Relaxed structures: K(110) on N-ended Ti3AlN(111) (antiperovskite structure)

The metal film is strained to fit the substrate, and the learned potential PET-MAD placed it. DFT then relaxed the substrate's upper half and the film's two nearest planes, with the rest of the film rigid.

The interface (20 Al, 32 K, 20 N and 60 Ti atoms), relaxed in r2SCAN+rVV10:
132
Lattice="8.7074 5.0272 0 -11.6098 10.0544 0 0 0 33.1855" pbc="T T F"
Al -5.808 6.699 5.5
Al -0.003 6.699 5.5
Al 5.802 6.699 5.5
Al -8.71 11.726 5.5
Al -2.905 11.726 5.5
Ti -0.003 1.671 5.724
Ti -4.357 4.186 5.719
Ti -1.455 4.186 5.721
Ti 1.448 4.186 5.719
Ti 4.349 4.186 5.721
Ti -2.906 6.698 5.724
Ti 2.899 6.698 5.724
Ti -10.163 9.213 5.721
Ti -7.259 9.213 5.719
Ti -4.358 9.213 5.721
Ti -1.454 9.213 5.719
Ti 1.447 9.213 5.721
Ti -5.808 11.725 5.724
Ti -0.003 11.725 5.724
Ti -4.357 14.24 5.719
N -0.002 3.35 6.836
N 5.803 3.35 6.836
N -8.709 8.377 6.836
N -2.904 8.377 6.836
N 2.901 8.377 6.836
Ti -1.456 2.51 8.024
Ti 1.455 2.509 8.024
Ti 4.348 2.51 8.024
Ti -5.806 5.032 8.025
Al -2.904 5.026 7.974
Ti -0.001 5.032 8.025
Al 2.901 5.026 7.974
Ti 5.804 5.032 8.025
Al 8.706 5.026 7.974
Ti -7.252 7.536 8.024
Ti -4.359 7.537 8.024
Ti -1.448 7.536 8.024
Ti 1.446 7.537 8.024
Ti 4.357 7.536 8.024
Ti -8.708 10.059 8.025
Al -5.806 10.053 7.974
Ti -2.903 10.059 8.025
Al -0.001 10.053 7.974
Ti -4.35 12.564 8.024
Ti -1.456 12.564 8.024
N 2.902 1.676 9.207
N -5.805 6.703 9.207
N 0 6.703 9.207
N 5.805 6.703 9.207
N -2.902 11.73 9.207
Al -0.003 3.345 10.408
Al 5.802 3.349 10.407
Ti -2.905 3.355 10.379
Ti 2.893 3.354 10.379
Ti -4.343 5.86 10.375
Ti -1.46 5.851 10.362
Ti 1.448 5.853 10.381
Ti 4.337 5.863 10.378
Ti 7.259 5.854 10.38
Al -8.711 8.375 10.408
Ti -5.806 8.386 10.376
Al -2.908 8.376 10.411
Ti -0.009 8.376 10.386
Al 2.898 8.375 10.41
Ti -10.166 10.872 10.374
Ti -7.258 10.885 10.381
Ti -4.373 10.887 10.365
Ti -1.453 10.873 10.373
Ti 1.445 10.88 10.382
Ti -2.907 13.403 10.384
N -2.89 5.026 11.607
N 2.884 5.023 11.611
N -0.012 10.039 11.608
N -5.815 10.058 11.612
N -2.906 15.065 11.615
Al -0.005 6.703 12.65
Ti 4.343 4.195 12.749
Al -5.806 6.696 12.725
Al 5.797 6.704 12.734
Al -8.712 11.721 12.719
Al -2.909 11.719 12.669
Ti 0.018 1.657 12.759
Ti -4.342 4.208 12.763
Ti -1.472 4.189 12.809
Ti 1.481 4.189 12.839
Ti 7.265 4.207 12.818
Ti -2.884 6.674 12.798
Ti 2.893 6.66 12.823
Ti -10.193 9.213 12.826
Ti -7.238 9.201 12.791
Ti -4.37 9.238 12.777
Ti -1.428 9.237 12.847
Ti 1.414 9.229 12.816
Ti -5.825 11.7 12.818
Ti -0.018 11.7 12.772
N -0.008 3.349 13.739
N -8.713 8.357 13.726
N -2.914 8.37 13.701
N 2.895 8.375 13.676
N -5.81 13.396 13.743
K -0.829 1.788 15.947
K -0.148 5.85 15.855
K -8.466 10.003 15.95
K -3.988 12.275 15.851
K 4.038 3.985 15.975
K -4.319 7.782 15.969
K 0.193 10.878 16.047
K 4.017 8.424 16.092
K 1.2 3.327 19.971
K -2.799 5.206 19.991
K 1.509 7.736 20.017
K -2.455 9.624 20.018
K -6.444 11.463 20.037
K -2.117 14.013 19.967
K 5.52 5.83 20.078
K -6.812 7.101 20.087
K -0.94 1.872 23.932
K 3.414 4.385 23.932
K -0.577 6.27 23.932
K -4.568 8.156 23.932
K 3.777 8.784 23.932
K -8.559 10.041 23.932
K -0.214 10.669 23.932
K -4.205 12.555 23.932
K 1.237 3.128 27.681
K -2.754 5.014 27.681
K 5.591 5.642 27.681
K -6.745 6.899 27.681
K 1.6 7.527 27.681
K -2.391 9.412 27.681
K -6.382 11.298 27.681
K -2.028 13.811 27.681

The strained film alone (32 K atoms), relaxed in r2SCAN+rVV10:
32
Lattice="8.7074 5.0272 0 -11.6098 10.0544 0 0 0 33.1855" pbc="T T F"
K 3.722 4.125 16.146
K -0.304 6.054 16.098
K -8.338 9.848 16.118
K -3.996 12.354 16.088
K -0.72 1.709 16.153
K -4.348 7.919 16.168
K 4.018 8.542 16.167
K 0.037 10.518 16.194
K 1.223 3.291 20.005
K -2.768 5.176 20.002
K 5.56 5.802 20.038
K -6.772 7.062 20.048
K 1.558 7.692 20.022
K -2.426 9.58 20.023
K -6.404 11.446 20.002
K -2.067 13.973 19.984
K -0.94 1.872 23.932
K 3.414 4.385 23.932
K -0.577 6.27 23.932
K -4.568 8.156 23.932
K 3.777 8.784 23.932
K -8.559 10.041 23.932
K -0.214 10.669 23.932
K -4.205 12.555 23.932
K 1.237 3.128 27.681
K -2.754 5.014 27.681
K 5.591 5.642 27.681
K -6.745 6.899 27.681
K 1.6 7.527 27.681
K -2.391 9.412 27.681
K -6.382 11.298 27.681
K -2.028 13.811 27.681

The substrate's slab alone (20 Al, 20 N and 60 Ti atoms), relaxed in r2SCAN+rVV10:
100
Lattice="8.7074 5.0272 0 -11.6098 10.0544 0 0 0 33.1855" pbc="T T F"
Al -5.808 6.699 5.5
Al -0.003 6.699 5.5
Al 5.802 6.699 5.5
Al -8.71 11.726 5.5
Al -2.905 11.726 5.5
Ti -0.003 1.671 5.724
Ti -4.357 4.186 5.719
Ti -1.455 4.186 5.721
Ti 1.448 4.186 5.719
Ti 4.349 4.186 5.721
Ti -2.906 6.698 5.724
Ti 2.899 6.698 5.724
Ti -10.163 9.213 5.721
Ti -7.259 9.213 5.719
Ti -4.358 9.213 5.721
Ti -1.454 9.213 5.719
Ti 1.447 9.213 5.721
Ti -5.808 11.725 5.724
Ti -0.003 11.725 5.724
Ti -4.357 14.24 5.719
N -0.002 3.35 6.836
N 5.803 3.35 6.836
N -8.709 8.377 6.836
N -2.904 8.377 6.836
N 2.901 8.377 6.836
Ti -1.456 2.51 8.024
Ti 1.455 2.509 8.024
Ti 4.348 2.51 8.024
Ti -5.806 5.032 8.025
Al -2.904 5.026 7.974
Ti -0.001 5.032 8.025
Al 2.901 5.026 7.974
Ti 5.804 5.032 8.025
Al 8.706 5.026 7.974
Ti -7.252 7.536 8.024
Ti -4.359 7.537 8.024
Ti -1.448 7.536 8.024
Ti 1.446 7.537 8.024
Ti 4.357 7.536 8.024
Ti -8.708 10.059 8.025
Al -5.806 10.053 7.974
Ti -2.903 10.059 8.025
Al -0.001 10.053 7.974
Ti -4.35 12.564 8.024
Ti -1.456 12.564 8.024
N 2.902 1.676 9.207
N -5.805 6.703 9.207
N 0 6.703 9.207
N 5.805 6.703 9.207
N -2.902 11.73 9.207
Ti 1.448 0.836 10.387
Ti -2.902 3.355 10.386
Al 0 3.351 10.419
Ti 2.903 3.355 10.386
Al 5.804 3.351 10.419
Ti -4.35 5.864 10.386
Ti -1.454 5.863 10.387
Ti 1.455 5.864 10.386
Ti 4.351 5.863 10.387
Ti 7.26 5.864 10.386
Al -8.708 8.378 10.419
Ti -5.805 8.383 10.386
Al -2.903 8.378 10.419
Ti 0 8.383 10.386
Al 2.902 8.378 10.419
Ti -7.253 10.891 10.386
Ti -4.357 10.89 10.387
Ti -1.448 10.891 10.386
Ti 1.448 10.89 10.387
Ti -2.902 13.41 10.386
N 0 0 11.61
N -2.903 5.027 11.61
N 2.902 5.027 11.61
N -5.805 10.055 11.61
N 0 10.055 11.61
Al 2.902 1.676 12.72
Al -5.805 6.704 12.72
Al 0 6.704 12.72
Al 5.805 6.704 12.72
Al -2.903 11.731 12.72
Ti 0 1.644 12.838
Ti -4.325 4.207 12.839
Ti -1.48 4.206 12.839
Ti 1.479 4.207 12.839
Ti 4.325 4.206 12.839
Ti 7.284 4.207 12.839
Ti -2.903 6.671 12.838
Ti 2.902 6.671 12.838
Ti -10.187 9.234 12.839
Ti -7.228 9.234 12.839
Ti -4.383 9.234 12.839
Ti -1.423 9.234 12.839
Ti 1.422 9.234 12.839
Ti -5.805 11.698 12.838
Ti 0 11.698 12.838
N 0 3.352 13.658
N 5.805 3.352 13.658
N -8.708 8.379 13.658
N -2.903 8.379 13.658
N 2.902 8.379 13.658

The strained film alone (32 K atoms), relaxed in r2SCAN+rVV10:
32
Lattice="8.7074 5.0272 0 -11.6098 10.0544 0 0 0 33.1855" pbc="T T F"
K -1.052 1.721 15.653
K 3.302 4.234 15.653
K -0.689 6.119 15.653
K -4.68 8.005 15.653
K 3.665 8.633 15.653
K -8.671 9.89 15.653
K -0.326 10.518 15.653
K -4.317 12.404 15.653
K 1.111 2.979 19.536
K -2.88 4.864 19.536
K 5.464 5.493 19.536
K -6.871 6.749 19.536
K 1.473 7.378 19.536
K -2.517 9.263 19.536
K -6.508 11.148 19.536
K -2.155 13.662 19.536
K -1.06 1.716 23.314
K 3.293 4.229 23.314
K -0.698 6.115 23.314
K -4.688 8 23.314
K 3.656 8.628 23.314
K -8.679 9.885 23.314
K -0.335 10.513 23.314
K -4.326 12.399 23.314
K 1.116 2.973 27.062
K -2.874 4.858 27.062
K 5.47 5.486 27.062
K -6.865 6.743 27.062
K 1.479 7.371 27.062
K -2.512 9.257 27.062
K -6.502 11.142 27.062
K -2.149 13.655 27.062
